Relaxed point defects in Te2O5 (P21)

Each is one defect in a periodic cell, named by the atoms that it adds and removes. Nearby atoms may have rearranged, and its site needn't be the most stable one. Unless it was free, the lattice is the bulk crystal's, which may come from another functional.

Te in place of one O atom (O39Te17, charge +4), loosely relaxed in r2SCAN:
56
Lattice="0 -9.4597 0 2.7652 -4.7298 -8.0822 10.776 0 -0.9858" pbc="T T T"
Te 12.31 -11.541 -8.945
Te 12.179 -6.79 -8.908
Te 9.597 -13.738 -8.617
Te 6.829 -11.539 -8.28
O 11.222 -10.147 -8.111
O 11.11 -5.368 -8.114
O 8.365 -10.364 -7.873
Te 6.959 -6.674 -7.859
O 5.767 -10.006 -7.775
O 8.457 -5.424 -7.535
O 5.682 -5.347 -7.459
O 3.032 -10.443 -7.361
O 2.952 -5.726 -7.368
O 12.256 -12.331 -7.237
O 9.373 -8.156 -7.211
O 12.276 -7.641 -7.209
O 9.655 -12.757 -6.984
O 6.961 -12.238 -6.57
O 4.184 -8.25 -6.627
O 3.999 -13.073 -6.497
O 6.921 -7.39 -6.156
Te 8.488 -3.877 -5.551
Te 8.507 -8.682 -5.516
Te 2.522 -4.306 -5.47
Te 2.934 -8.637 -5.245
O 10.3 -9.42 -4.898
O 10.273 -4.698 -4.883
O 8.962 -7.084 -4.688
O 8.857 -11.74 -4.638
O 3.36 -7.004 -4.397
O 4.453 -4.742 -4.174
O 4.814 -9.129 -4.14
Te 10.674 -6.291 -3.988
Te 10.633 -11.014 -3.919
O 2.549 -3.049 -3.941
Te 5.845 -10.601 -3.722
Te 5.054 -6.461 -3.537
O 4.516 -1.918 -2.615
O 9.503 -5.843 -2.504
Te 3.626 -3.657 -2.503
O 9.435 -1.091 -2.472
O 6.342 -4.888 -2.354
O 6.773 -9.912 -2.24
O 3.951 -6.163 -2.025
O 1.367 -5.156 -1.957
O 1.357 -9.982 -1.843
O 10.649 -8.077 -1.754
O 10.524 -3.353 -1.725
O 7.908 -7.674 -1.409
O 7.825 -3.016 -1.388
O 5.253 -8.079 -1.134
O 2.349 -2.93 -0.94
O 2.511 -7.765 -0.771
Te 6.938 -4.558 -0.653
Te 1.399 -9.171 -0.172
Te 1.333 -4.404 -0.244

Te in place of one O atom (O39Te17, charge +6), loosely relaxed in r2SCAN:
56
Lattice="0 -9.4597 0 2.7652 -4.7298 -8.0822 10.776 0 -0.9858" pbc="T T T"
Te 6.871 -11.535 -8.266
Te 6.999 -6.695 -8.334
O 10.989 -10.294 -8.205
O 11.075 -5.452 -8.191
Te 4.105 -9.242 -8.053
O 8.375 -5.489 -7.883
O 8.27 -10.308 -7.732
O 5.648 -5.514 -7.723
O 5.573 -10.294 -7.481
O 2.83 -5.653 -7.465
O 12.268 -12.415 -7.361
O 2.865 -10.43 -7.301
O 12.276 -7.585 -7.249
O 9.66 -12.87 -7.114
O 9.623 -8.257 -7.067
O 6.941 -12.473 -6.675
O 6.96 -7.569 -6.715
O 4.201 -8.234 -6.467
O 4.074 -3.81 -6.521
Te 2.4 -4.553 -5.904
Te 8.352 -8.602 -5.66
Te 8.495 -3.855 -5.636
Te 2.893 -8.376 -5.041
O 8.822 -11.62 -4.893
O 8.773 -6.885 -4.917
O 10.346 -4.64 -4.907
O 10.079 -9.163 -4.667
O 3.229 -6.649 -4.407
Te 10.459 -6.357 -4.154
Te 10.482 -10.866 -4.044
O 4.655 -8.968 -3.971
O 4.017 -4.209 -3.64
Te 5.338 -10.616 -3.5
Te 5.014 -5.965 -3.359
Te 2.469 -3.513 -2.722
O 9.5 -5.785 -2.585
O 9.348 -1.207 -2.524
O 6.533 -5.248 -2.352
O 6.684 -10.025 -2.335
O 3.897 -1.488 -2.196
O 1.266 -10.072 -1.88
O 1.473 -5.002 -1.892
O 10.73 -7.97 -1.785
O 3.929 -5.843 -1.823
O 10.77 -3.291 -1.687
O 8.023 -7.871 -1.638
O 7.934 -3.223 -1.528
O 5.349 -7.899 -1.264
O 5.339 -3.219 -1.198
O 2.645 -7.804 -0.962
Te 9.436 -6.772 -0.962
Te 9.361 -2.195 -0.916
O 2.711 -3.217 -0.818
Te 6.834 -9.018 -0.707
Te 6.743 -4.452 -0.648
Te 1.473 -9.104 -0.312

Te in place of one O atom (O39Te17, charge -2), loosely relaxed in r2SCAN:
56
Lattice="0 -9.4597 0 2.7652 -4.7298 -8.0822 10.776 0 -0.9858" pbc="T T T"
Te 12.16 -6.773 -8.917
O 10.797 -10.386 -8.259
Te 6.96 -6.747 -8.153
O 10.901 -5.479 -8.199
Te 4.036 -9.225 -8.049
Te 6.748 -11.501 -7.9
O 8.165 -5.193 -7.828
O 5.481 -5.672 -7.631
O 12.24 -12.43 -7.395
O 8.128 -10.087 -7.363
O 2.818 -5.526 -7.437
O 9.59 -12.81 -7.153
O 5.313 -10.362 -7.159
O 2.666 -10.289 -7.224
O 12.258 -7.507 -7.197
O 9.587 -8.093 -7.087
O 4.198 -13.009 -6.739
O 4.046 -8.159 -6.463
O 7.036 -7.311 -6.286
O 6.905 -12.491 -6.234
Te 8.523 -4.039 -5.661
Te 8.458 -8.62 -5.628
Te 2.858 -3.992 -5.469
O 10.294 -9.592 -4.982
Te 2.828 -8.515 -5.006
O 10.504 -4.711 -4.865
O 9.089 -7.068 -4.696
O 8.849 -2.474 -4.671
O 3.355 -11.859 -4.509
O 4.67 -4.755 -4.297
O 4.636 -9.225 -4.242
O 3.174 -6.955 -4.121
Te 10.58 -11.149 -4.004
Te 10.76 -6.319 -3.946
Te 5.103 -10.857 -3.463
Te 5.392 -6.435 -3.409
O 6.798 -5.407 -2.728
O 9.495 -5.77 -2.557
Te 3.578 -3.972 -2.644
O 9.412 -1.161 -2.55
O 6.601 -10.137 -2.336
O 3.881 -1.126 -2.079
O 1.223 -10.138 -1.951
O 4.209 -5.746 -1.999
O 10.723 -7.906 -1.827
O 8.121 -7.972 -1.673
O 10.731 -3.226 -1.666
O 1.321 -5.415 -1.588
O 5.548 -7.767 -1.498
O 8.044 -3.181 -1.471
O 2.635 -8.028 -0.988
Te 9.403 -6.772 -0.947
Te 6.758 -9.022 -0.808
Te 6.667 -4.412 -0.737
O 2.685 -3.439 -0.66
Te 1.393 -9.203 -0.354

Te in place of one O atom (O39Te17, charge -4), loosely relaxed in r2SCAN:
56
Lattice="0 -9.4597 0 2.7652 -4.7298 -8.0822 10.776 0 -0.9858" pbc="T T T"
Te 12.259 -11.537 -8.907
Te 12.198 -6.771 -8.888
Te 9.564 -13.793 -8.683
Te 6.878 -11.41 -8.359
Te 6.861 -6.715 -8.22
O 11.002 -5.472 -8.103
O 11.153 -10.274 -8.04
O 8.375 -5.544 -7.715
O 5.627 -10.148 -7.584
O 8.203 -10.356 -7.512
O 2.908 -5.665 -7.529
O 12.268 -12.65 -7.441
O 5.71 -5.54 -7.38
O 2.965 -10.388 -7.327
O 12.315 -7.607 -7.215
O 9.585 -8.27 -7.094
O 9.546 -12.899 -6.98
O 6.82 -12.494 -6.809
O 4.082 -12.996 -6.687
O 7.039 -7.655 -6.613
O 4.166 -8.234 -6.52
Te 8.415 -8.811 -5.662
Te 8.179 -3.983 -5.657
Te 2.92 -4.44 -5.466
Te 2.952 -8.622 -5.072
O 10.13 -9.681 -5.04
O 10.057 -4.732 -4.815
O 8.888 -7.243 -4.666
O 8.373 -2.425 -4.683
O 4.702 -4.819 -4.577
O 4.738 -9.383 -4.216
O 3.246 -7.072 -4.144
Te 10.42 -11.211 -3.975
Te 10.526 -6.29 -3.907
Te 2.571 -2.415 -3.792
Te 5.394 -6.218 -3.519
Te 5.152 -10.949 -3.219
O 6.81 -5.087 -3.153
O 9.365 -5.778 -2.467
O 9.312 -1.132 -2.507
O 6.621 -9.954 -2.251
O 1.09 -10.209 -2.235
O 10.638 -7.868 -1.932
O 4.385 -5.641 -1.931
O 1.26 -5.21 -1.828
O 10.662 -3.277 -1.699
O 4.003 -0.87 -1.75
O 7.939 -7.795 -1.481
O 8.013 -3.103 -1.429
O 5.392 -7.871 -1.165
O 5.257 -3.003 -1.231
O 2.729 -7.588 -1.11
O 2.586 -3.059 -0.77
Te 6.833 -4.488 -0.742
Te 1.511 -9.121 -0.415
Te 1.378 -4.403 -0.154

Te in place of one O atom (O39Te17, charge +3, atomic moments summing to 0.8 μB), loosely relaxed in r2SCAN:
56
Lattice="0 -9.4597 0 2.7652 -4.7298 -8.0822 10.776 0 -0.9858" pbc="T T T"
Te 9.568 -13.762 -8.66
Te 6.826 -11.556 -8.264
O 11.105 -10.097 -8.263
O 11.106 -5.34 -8.157
O 8.358 -10.473 -7.854
O 5.761 -9.986 -7.79
Te 6.947 -6.708 -7.797
O 8.472 -5.478 -7.558
O 5.687 -5.319 -7.495
O 2.99 -10.43 -7.383
O 2.935 -5.711 -7.388
O 12.234 -12.267 -7.245
O 12.242 -7.605 -7.239
O 9.372 -8.184 -7.138
O 9.639 -12.79 -7.017
O 6.928 -12.29 -6.556
O 4.147 -8.245 -6.608
O 3.986 -13.058 -6.497
O 6.924 -7.324 -6.054
Te 8.494 -3.915 -5.576
Te 8.532 -8.729 -5.515
Te 2.493 -4.266 -5.492
Te 2.873 -8.616 -5.223
O 10.298 -4.783 -4.966
O 10.333 -9.482 -4.938
O 8.988 -7.174 -4.585
O 8.889 -2.339 -4.641
O 3.289 -7.033 -4.334
O 4.689 -9.306 -4.186
O 4.42 -4.745 -4.161
Te 10.684 -6.344 -4.008
O 2.547 -3.01 -3.957
Te 10.653 -11.04 -3.918
Te 5.772 -10.707 -3.71
Te 5.123 -6.429 -3.538
O 6.562 -5.301 -2.566
O 9.555 -5.806 -2.541
Te 3.494 -3.721 -2.462
O 4.549 -2.033 -2.493
O 9.459 -1.065 -2.504
O 6.738 -9.881 -2.313
O 4.023 -6.159 -2.005
O 1.414 -5.073 -1.987
O 1.358 -9.942 -1.864
O 10.619 -8.047 -1.743
O 10.515 -3.347 -1.739
O 7.89 -7.711 -1.451
O 7.819 -2.957 -1.482
O 5.189 -8.156 -1.121
Te 9.469 -6.764 -0.891
O 2.308 -2.897 -0.915
Te 9.382 -2.057 -0.859
O 2.469 -7.718 -0.762
Te 6.771 -4.505 -0.802
Te 1.376 -9.153 -0.181
Te 1.306 -4.393 -0.226

O in place of one Te atom (O41Te15, charge +2), loosely relaxed in r2SCAN:
56
Lattice="0 -9.4597 0 2.7652 -4.7298 -8.0822 10.776 0 -0.9858" pbc="T T T"
Te 12.2 -11.443 -8.903
Te 12.209 -6.77 -8.754
Te 9.497 -9.134 -8.679
Te 6.75 -6.743 -8.4
Te 6.687 -11.408 -8.274
O 10.854 -10.367 -8.069
O 10.808 -5.619 -8.096
O 8.117 -5.381 -7.995
O 8.158 -10.221 -7.778
O 5.507 -5.525 -7.626
O 5.48 -10.203 -7.499
O 2.798 -5.491 -7.268
O 12.272 -12.526 -7.206
O 2.766 -10.19 -7.239
O 9.559 -12.907 -7.14
O 12.401 -7.58 -7.067
O 9.63 -8.254 -7.001
O 7.003 -7.578 -6.776
O 6.962 -12.374 -6.733
O 4.298 -12.719 -6.563
O 4.225 -8.189 -6.502
Te 8.379 -8.487 -5.557
Te 8.422 -3.85 -5.603
O 3.634 -3.559 -5.39
O 2.422 -12.114 -5.278
Te 3.061 -8.76 -5.113
O 8.835 -6.814 -4.859
O 8.729 -11.642 -4.806
O 5.693 -5.915 -4.692
O 10.163 -4.469 -4.7
O 4.703 -9.96 -4.606
O 10.037 -9.236 -4.596
Te 10.46 -10.909 -3.862
Te 10.555 -6.14 -3.94
O 3.675 -7.519 -3.775
Te 5.357 -11.111 -3.312
Te 5.123 -6.429 -3.075
O 6.549 -9.832 -2.482
O 9.308 -5.813 -2.482
O 9.268 -1.167 -2.384
O 6.526 -5.304 -2.286
O 3.907 -1.269 -2.129
O 3.84 -5.689 -1.909
O 1.169 -9.966 -1.804
O 10.712 -7.838 -1.722
O 1.176 -5.273 -1.737
O 10.713 -3.134 -1.657
O 8.051 -7.947 -1.461
O 5.332 -7.703 -1.41
O 8.056 -3.262 -1.353
O 5.39 -3.101 -1.223
O 2.605 -7.87 -0.889
O 2.611 -3.182 -0.939
Te 6.773 -9.119 -0.709
Te 1.294 -9.134 -0.146
Te 1.331 -4.348 -0.138

O in place of one Te atom (O41Te15, charge -2), loosely relaxed in r2SCAN:
56
Lattice="0 -9.4597 0 2.7652 -4.7298 -8.0822 10.776 0 -0.9858" pbc="T T T"
Te 12.225 -6.823 -8.903
Te 12.286 -11.623 -8.833
Te 6.821 -11.579 -8.45
Te 6.811 -6.842 -8.361
O 10.876 -5.672 -8.173
O 10.935 -10.384 -8.096
O 8.221 -5.592 -7.857
O 8.247 -10.343 -7.834
O 5.576 -10.338 -7.635
O 5.551 -5.615 -7.625
O 2.789 -5.576 -7.413
O 2.877 -10.278 -7.292
O 12.336 -7.693 -7.259
O 9.652 -13.081 -7.129
O 9.632 -8.295 -7.067
O 4.073 -12.816 -6.8
O 6.989 -12.449 -6.803
O 6.987 -7.691 -6.705
O 12.202 -12.285 -6.612
O 4.24 -8.238 -6.586
Te 8.438 -3.907 -5.676
Te 8.439 -8.677 -5.619
Te 3.006 -8.549 -5.133
O 8.855 -11.716 -4.919
O 2.523 -3.117 -4.925
O 10.2 -9.38 -4.752
O 8.786 -7.051 -4.762
O 10.11 -4.643 -4.683
O 3.367 -6.908 -4.352
O 2.969 -11.407 -4.275
O 4.743 -9.376 -4.261
O 4.742 -4.361 -4.126
Te 10.619 -11.011 -3.922
Te 10.551 -6.288 -3.872
Te 5.127 -6.015 -3.556
Te 5.05 -11.054 -3.488
O 9.321 -1.247 -2.551
O 6.553 -10.149 -2.409
O 9.359 -5.908 -2.417
O 6.654 -5.341 -2.323
O 10.715 -7.957 -1.97
O 3.99 -5.865 -1.988
O 3.927 -1.23 -1.993
O 1.239 -10.08 -1.827
O 1.226 -5.346 -1.816
O 10.751 -3.24 -1.752
O 8.056 -8.064 -1.47
O 8.061 -3.275 -1.453
O 5.378 -7.97 -1.293
O 5.361 -3.228 -1.208
O 2.714 -8.005 -1.1
O 2.652 -3.256 -0.948
Te 6.739 -9.234 -0.767
Te 6.788 -4.495 -0.683
Te 1.365 -9.128 -0.181
Te 1.389 -4.466 -0.174

O in place of one Te atom (O41Te15, charge -4), loosely relaxed in r2SCAN:
56
Lattice="0 -9.4597 0 2.7652 -4.7298 -8.0822 10.776 0 -0.9858" pbc="T T T"
Te 12.251 -11.721 -8.801
Te 6.828 -6.808 -8.28
O 10.931 -5.61 -8.265
O 10.889 -10.346 -8.219
O 8.252 -10.342 -7.888
O 8.3 -5.6 -7.834
O 5.606 -10.326 -7.634
O 5.578 -5.55 -7.587
O 2.83 -5.593 -7.482
O 2.89 -10.231 -7.269
O 12.33 -7.641 -7.335
O 9.728 -13.074 -7.231
O 9.631 -8.294 -7.106
O 4.037 -12.805 -6.851
O 7.029 -12.448 -6.843
O 4.244 -8.212 -6.551
O 7.032 -7.659 -6.63
O 12.075 -11.155 -5.896
Te 8.538 -3.92 -5.759
Te 8.545 -8.75 -5.602
Te 2.914 -8.647 -5.215
O 8.983 -11.714 -5.062
O 10.295 -9.42 -4.797
O 8.861 -7.132 -4.727
O 10.136 -4.712 -4.716
O 2.124 -2.84 -4.6
O 4.578 -9.699 -4.447
O 3.339 -7.097 -4.258
O 4.704 -4.553 -4.336
Te 10.802 -11.102 -4.046
Te 10.601 -6.332 -3.81
Te 5.104 -6.14 -3.603
Te 4.872 -11.259 -3.458
O 2.911 -2.422 -3.472
O 9.38 -1.256 -2.636
O 6.492 -10.166 -2.489
O 9.394 -5.94 -2.386
O 6.602 -5.244 -2.435
O 10.737 -7.979 -2.063
O 3.995 -5.845 -2.022
O 1.342 -10.07 -1.872
O 4.009 -1.145 -1.865
O 1.266 -5.331 -1.794
O 10.755 -3.279 -1.751
O 7.97 -8.042 -1.66
O 8.011 -3.215 -1.513
O 5.344 -7.974 -1.325
O 5.315 -3.227 -1.192
O 2.718 -7.97 -1.122
Te 6.747 -9.235 -0.886
Te 9.471 -2.067 -0.931
Te 6.776 -4.478 -0.751
O 2.659 -3.222 -0.845
Te 4.063 -6.833 -0.396
Te 1.359 -9.103 -0.239
Te 1.386 -4.462 -0.137

O in place of one Te atom (O41Te15, charge -6), loosely relaxed in r2SCAN:
56
Lattice="0 -9.4597 0 2.7652 -4.7298 -8.0822 10.776 0 -0.9858" pbc="T T T"
Te 12.218 -11.657 -8.844
O 11.021 -5.461 -8.329
O 10.9 -10.219 -8.216
Te 6.765 -6.815 -8.163
O 8.229 -10.33 -7.929
O 8.417 -5.439 -7.823
O 5.586 -10.28 -7.65
O 5.542 -5.421 -7.561
O 2.883 -5.655 -7.493
O 12.26 -7.593 -7.351
O 9.8 -12.907 -7.274
O 2.865 -10.255 -7.297
O 9.387 -8.218 -7.151
O 3.915 -12.747 -6.855
O 7.042 -12.404 -6.846
O 4.154 -8.237 -6.556
O 12.265 -11.196 -5.85
O 6.834 -7.885 -5.939
Te 8.626 -3.943 -5.835
Te 8.4 -8.792 -5.531
Te 2.845 -8.654 -5.199
O 9.046 -11.801 -4.998
O 10.509 -9.463 -4.871
O 10.237 -4.836 -4.868
O 8.943 -7.204 -4.645
O 2.295 -2.919 -4.642
O 4.406 -9.765 -4.392
O 4.896 -4.691 -4.437
O 3.33 -7.123 -4.253
Te 10.898 -11.078 -4.054
Te 10.644 -6.434 -3.87
Te 5.184 -6.231 -3.568
O 2.977 -2.672 -3.411
Te 4.866 -1.832 -3.367
O 9.434 -1.204 -2.651
O 6.49 -10.095 -2.508
O 9.443 -5.908 -2.446
O 6.687 -5.377 -2.423
O 10.691 -7.998 -2.071
O 4.001 -5.834 -2.051
O 1.394 -10.038 -1.85
O 1.249 -5.346 -1.811
O 10.647 -3.326 -1.767
O 4.007 -1.156 -1.809
O 7.915 -7.939 -1.744
O 7.959 -3.123 -1.533
O 5.344 -3.304 -1.437
O 5.301 -7.943 -1.341
O 2.664 -7.897 -1.105
Te 9.453 -2.039 -0.956
Te 6.758 -9.158 -0.909
O 2.496 -3.173 -0.856
Te 6.73 -4.427 -0.799
Te 4.038 -6.798 -0.398
Te 1.342 -9.081 -0.213
Te 1.331 -4.456 -0.17

O in place of one Te atom (O41Te15, charge -8), loosely relaxed in r2SCAN:
56
Lattice="0 -9.4597 0 2.7652 -4.7298 -8.0822 10.776 0 -0.9858" pbc="T T T"
Te 12.282 -11.508 -8.742
Te 12.274 -6.607 -8.695
Te 6.886 -6.753 -8.39
Te 4.201 -13.708 -8.054
O 11.056 -10.134 -8.069
O 8.409 -10.403 -7.885
O 8.315 -5.686 -7.768
O 11.036 -5.489 -7.78
O 5.794 -10.208 -7.71
O 5.712 -5.425 -7.664
O 12.306 -12.509 -7.275
O 9.568 -13.004 -7.221
O 3.02 -5.524 -7.202
O 2.849 -10.27 -7.078
O 12.451 -7.521 -7.069
O 7.003 -12.373 -6.864
O 9.565 -8.284 -6.947
O 6.912 -7.715 -6.783
O 4.385 -12.736 -6.557
O 4.291 -8.303 -6.595
Te 8.382 -3.796 -5.713
Te 8.306 -8.705 -5.534
O 12.062 -10.66 -5.233
Te 3.055 -8.832 -5.21
O 8.947 -11.626 -5.082
O 10.026 -4.632 -4.779
O 4.523 -10.131 -4.675
O 8.34 -7.102 -4.637
O 9.985 -9.202 -4.519
O 5.153 -5 -4.544
O 3.807 -7.474 -4.122
Te 10.618 -6.247 -3.992
Te 10.741 -10.871 -3.801
Te 4.596 -2.354 -3.765
O 6.397 -2.277 -3.744
Te 5.454 -6.403 -3.465
O 1.834 -2.449 -3.524
O 1.465 -5.53 -2.607
O 9.643 -5.732 -2.341
O 6.812 -5.201 -2.312
O 9.216 -0.894 -2.173
O 4.176 -5.815 -2.099
O 4.262 -1.252 -2.079
O 1.267 -9.861 -1.672
O 10.815 -7.824 -1.7
O 10.636 -3.055 -1.581
O 8.047 -7.734 -1.475
O 5.313 -7.974 -1.311
O 5.305 -3.345 -1.158
O 7.958 -2.983 -1.203
O 2.665 -7.837 -1.038
O 2.651 -3.048 -0.94
Te 6.92 -9.242 -0.796
Te 6.826 -4.392 -0.638
Te 4.132 -6.777 -0.424
Te 1.4 -4.421 -0.268

O in place of one Te atom (O41Te15, charge +1, atomic moments summing to 0.8 μB), loosely relaxed in r2SCAN:
56
Lattice="0 -9.4597 0 2.7652 -4.7298 -8.0822 10.776 0 -0.9858" pbc="T T T"
Te 12.189 -11.466 -8.905
Te 12.213 -6.766 -8.776
Te 6.763 -6.78 -8.356
Te 6.776 -11.495 -8.343
O 10.927 -10.307 -8.056
O 10.881 -5.57 -8.06
O 8.199 -5.536 -7.86
O 8.217 -10.275 -7.791
O 5.544 -10.24 -7.613
O 5.534 -5.522 -7.616
O 2.808 -10.255 -7.304
O 2.839 -5.527 -7.268
O 12.259 -12.48 -7.171
O 12.375 -7.613 -7.111
O 9.566 -12.952 -7.026
O 9.603 -8.249 -7.024
O 6.946 -12.354 -6.701
O 6.949 -7.627 -6.718
O 4.287 -12.677 -6.618
O 4.228 -8.246 -6.564
Te 8.382 -8.598 -5.582
Te 8.347 -3.868 -5.572
O 3.653 -3.478 -5.421
O 2.446 -12.038 -5.298
Te 3.04 -8.698 -5.143
O 8.77 -6.947 -4.785
O 8.697 -11.693 -4.722
O 10.086 -9.333 -4.679
O 10.1 -4.552 -4.699
O 4.757 -9.775 -4.468
O 5.185 -4.981 -4.533
O 3.542 -7.23 -4.101
Te 10.476 -10.974 -3.86
Te 10.53 -6.202 -3.945
Te 5.36 -11.057 -3.275
Te 5.23 -6.382 -3.329
O 9.31 -5.843 -2.486
O 6.612 -9.922 -2.369
O 9.305 -1.141 -2.391
O 6.625 -5.301 -2.278
O 3.94 -1.233 -2.051
O 3.983 -5.842 -1.971
O 1.18 -9.996 -1.82
O 1.187 -5.286 -1.815
O 10.676 -7.897 -1.732
O 10.703 -3.171 -1.677
O 8.01 -7.933 -1.381
O 8.027 -3.193 -1.357
O 5.317 -7.917 -1.215
O 5.349 -3.158 -1.209
O 2.604 -3.174 -0.952
O 2.594 -7.896 -0.912
Te 6.741 -9.13 -0.617
Te 6.75 -4.422 -0.628
Te 1.309 -9.153 -0.165
Te 1.352 -4.402 -0.19

O in place of one Te atom (O41Te15, charge -1, atomic moments summing to 0.9 μB), loosely relaxed in r2SCAN:
56
Lattice="0 -9.4597 0 2.7652 -4.7298 -8.0822 10.776 0 -0.9858" pbc="T T T"
Te 12.222 -11.556 -8.891
Te 12.23 -6.827 -8.862
Te 6.811 -11.587 -8.446
Te 6.808 -6.875 -8.39
Te 4.159 -13.886 -8.187
O 10.946 -10.37 -8.098
O 10.902 -5.639 -8.122
O 8.226 -5.618 -7.873
O 8.236 -10.337 -7.838
O 5.55 -10.367 -7.618
O 5.583 -5.658 -7.639
O 2.832 -10.352 -7.293
O 2.83 -5.627 -7.342
O 12.318 -7.732 -7.225
O 9.625 -13.056 -7.052
O 12.139 -12.411 -7.099
O 9.641 -8.321 -7.069
O 6.999 -12.435 -6.784
O 4.317 -12.943 -6.676
O 6.99 -7.738 -6.746
O 4.224 -8.302 -6.57
Te 8.427 -8.641 -5.621
Te 8.389 -3.859 -5.611
O 2.549 -3.149 -5.266
Te 2.995 -8.523 -5.101
O 8.812 -11.663 -4.86
O 8.798 -6.972 -4.857
O 10.177 -9.311 -4.686
O 10.118 -4.575 -4.669
O 2.827 -11.54 -4.607
O 3.375 -6.863 -4.396
O 4.768 -9.377 -4.212
O 4.71 -4.288 -4.055
Te 10.59 -10.956 -3.888
Te 10.545 -6.238 -3.929
Te 5.114 -5.964 -3.575
Te 5.27 -10.958 -3.39
O 9.324 -5.907 -2.481
O 9.323 -1.221 -2.489
O 6.653 -10.102 -2.359
O 6.672 -5.345 -2.317
O 3.932 -1.286 -2.053
O 3.984 -5.889 -1.986
O 1.21 -10.037 -1.778
O 10.674 -7.961 -1.756
O 1.203 -5.376 -1.804
O 10.73 -3.272 -1.719
O 8.044 -8.01 -1.406
O 8.05 -3.252 -1.426
O 5.389 -7.998 -1.265
O 5.376 -3.216 -1.239
O 2.702 -8.019 -1.074
O 2.638 -3.291 -0.95
Te 6.753 -9.203 -0.661
Te 6.77 -4.489 -0.688
Te 1.374 -4.497 -0.166

O in place of one Te atom (O41Te15, charge -3, atomic moments summing to 0.9 μB), loosely relaxed in r2SCAN:
56
Lattice="0 -9.4597 0 2.7652 -4.7298 -8.0822 10.776 0 -0.9858" pbc="T T T"
Te 12.263 -11.681 -8.859
Te 12.223 -6.798 -8.915
Te 6.807 -6.786 -8.317
O 10.899 -10.344 -8.161
O 10.898 -5.614 -8.206
O 8.238 -10.318 -7.863
O 8.259 -5.57 -7.841
O 5.586 -10.303 -7.65
O 5.554 -5.549 -7.602
O 2.787 -5.547 -7.441
O 2.887 -10.205 -7.321
O 12.349 -7.663 -7.265
O 9.674 -13.044 -7.193
O 9.62 -8.261 -7.089
O 4.006 -12.773 -6.841
O 6.997 -12.423 -6.818
O 6.997 -7.645 -6.666
O 4.256 -8.195 -6.579
O 12.134 -12.066 -6.204
Te 8.485 -3.914 -5.722
Te 8.476 -8.689 -5.626
Te 3 -8.663 -5.194
O 8.884 -11.725 -4.949
O 10.252 -9.415 -4.805
O 8.821 -7.084 -4.743
O 10.124 -4.663 -4.723
O 2.426 -3.176 -4.676
O 4.72 -9.616 -4.414
O 4.749 -4.541 -4.303
O 3.374 -7.112 -4.246
Te 10.649 -11.033 -3.919
Te 10.596 -6.3 -3.866
O 2.954 -2.225 -3.718
Te 5.139 -6.121 -3.563
Te 5.004 -11.188 -3.431
O 9.33 -1.224 -2.57
O 6.526 -10.169 -2.448
O 9.386 -5.911 -2.436
O 6.629 -5.253 -2.388
O 10.755 -7.964 -2.099
O 4 -5.841 -2.008
O 3.984 -1.127 -1.915
O 1.28 -10.109 -1.83
O 1.247 -5.286 -1.837
O 10.752 -3.203 -1.764
O 7.962 -8.054 -1.643
O 8.041 -3.22 -1.471
O 5.339 -7.96 -1.312
O 5.333 -3.198 -1.195
O 2.707 -7.968 -1.112
O 2.658 -3.206 -0.915
Te 6.734 -9.213 -0.839
Te 6.784 -4.472 -0.714
Te 4.048 -6.822 -0.378
Te 1.349 -9.083 -0.221
Te 1.39 -4.433 -0.175
